Relaxed point defects in SeLaTe2Sr3As (R3m)

Each is one defect in a periodic cell, named by the atoms that it adds and removes. Nearby atoms may have rearranged, and its site needn't be the most stable one. Unless it was free, the lattice is the bulk crystal's, which may come from another functional.

One Se vacancy (As8La8Se7Sr24Te16), relaxed in r2SCAN+rVV10:
63
Lattice="2.2671 -11.7804 0 -9.0685 -15.7072 0 4.5343 -28.7965 -14.9767" pbc="T T T"
Se -2.265 -48.434 -14.953
Se 0.004 -44.504 -14.953
Se -2.265 -40.573 -14.953
Se 2.263 -40.576 -14.953
Se 0.001 -36.65 -14.952
Se 4.532 -36.647 -14.953
Se 2.266 -32.727 -14.953
Sr -2.268 -45.813 -13.244
Sr -4.535 -41.887 -13.242
Sr -0.003 -41.887 -13.235
Sr -2.265 -37.959 -13.234
Sr 2.268 -37.96 -13.235
Sr 0.001 -34.034 -13.234
Sr 4.534 -34.029 -13.235
Sr 2.267 -30.104 -13.243
Te -2.269 -43.198 -11.208
Te -4.533 -39.277 -11.213
Te 0.001 -39.268 -11.206
Te -2.274 -35.336 -11.212
Te 2.268 -35.342 -11.206
Te 0.008 -31.41 -11.213
Te 4.535 -31.412 -11.208
Te 2.27 -27.49 -11.208
La -2.268 -40.579 -9.133
La -4.537 -36.65 -9.134
La -0.003 -36.649 -9.133
La -2.268 -32.721 -9.134
La 2.268 -32.721 -9.132
La 0.001 -28.796 -9.132
La 4.534 -28.796 -9.13
La 2.267 -24.871 -9.132
As -4.534 -41.887 -7.643
As -2.268 -37.96 -7.646
As -4.533 -34.034 -7.644
As 0 -34.032 -7.644
As -2.266 -30.105 -7.643
As 2.268 -30.105 -7.643
As -0.002 -26.177 -7.643
As 2.267 -22.253 -7.644
Sr -4.535 -31.413 -5.756
Sr -6.802 -27.487 -5.757
Sr -2.27 -27.487 -5.757
Sr -4.535 -23.561 -5.757
Sr 0 -23.561 -5.758
Sr -2.269 -19.632 -5.757
Sr 2.268 -19.635 -5.756
Sr -0.001 -15.705 -5.755
Te -4.539 -28.794 -3.727
Te -6.801 -24.876 -3.728
Te -2.268 -24.87 -3.733
Te -4.535 -20.943 -3.736
Te 0.002 -20.945 -3.736
Te -2.268 -17.015 -3.736
Te 2.267 -17.016 -3.733
Te 0.005 -13.085 -3.727
Sr -4.52 -26.172 -1.779
Sr -6.799 -22.255 -1.78
Sr -2.269 -22.249 -1.781
Sr -4.533 -18.326 -1.78
Sr -0.003 -18.326 -1.781
Sr -2.264 -14.398 -1.78
Sr 2.268 -14.414 -1.779
Sr -0.013 -10.463 -1.778
